Relaxed surfaces of Ca3Ru2O7 (Cmc21)

Miller indices refer to the conventional cell with roughly a = 19.5 Å, b = 5.4 Å, c = 5.6 Å. A slab's termination, or an adsorbate's site, needn't be the most stable one. Unless it was free, the lattice is the bulk crystal's, which may come from another functional.

A (100) slab with C added as an adsorbate (CCa6O14Ru4, net moment 6 μB), relaxed in RPBE with the first 14 atoms held:
25
Lattice="5.4799 0 0 0 5.6522 0 0 0 22.8556" pbc="T T F"
O 4.522 0.167 6.274
O 0.958 2.993 6.274
Ca 1.256 0.696 6.526
Ca 4.223 3.522 6.526
O 3.028 2.015 7.818
O 2.452 4.841 7.818
Ru 4.089 0.339 8.207
Ru 1.391 3.165 8.207
O 0.31 1.443 8.581
O 5.17 4.269 8.581
O 3.61 0.483 10.178
Ca 4.191 2.818 10.178
O 1.87 3.309 10.178
Ca 1.289 5.644 10.178
O 0.342 1.457 11.714
O 5.149 4.256 11.758
Ru 1.357 3.195 12.106
Ru 4.169 0.344 12.243
O 3.005 2.082 12.493
O 2.386 4.858 12.542
Ca 1.414 0.814 13.735
Ca 4.161 3.437 13.726
C 4.221 0.411 14.044
O 0.862 3.005 14.065
O 3.868 0.512 15.21

A (100) slab with OH added as an adsorbate (Ca6HO15Ru4, net moment 9 μB), relaxed in RPBE with the first 14 atoms held:
26
Lattice="5.4799 0 0 0 5.6522 0 0 0 22.8556" pbc="T T F"
O 4.522 0.167 6.274
O 0.958 2.993 6.274
Ca 1.256 0.696 6.526
Ca 4.223 3.522 6.526
O 3.028 2.015 7.818
O 2.452 4.841 7.818
Ru 4.089 0.339 8.207
Ru 1.391 3.165 8.207
O 0.31 1.443 8.581
O 5.17 4.269 8.581
O 3.61 0.483 10.178
Ca 4.191 2.818 10.178
O 1.87 3.309 10.178
Ca 1.289 5.644 10.178
O 0.237 1.514 11.641
O 5.231 4.33 11.68
Ru 4.151 0.333 12.148
Ru 1.328 3.118 12.183
O 2.48 4.816 12.545
O 2.99 1.989 12.636
O 4.707 0.196 13.943
O 0.782 2.927 13.976
Ca 1.497 0.555 14.147
Ca 3.951 3.659 14.16
O 2.595 4.836 15.657
H 2.11 4.428 16.388
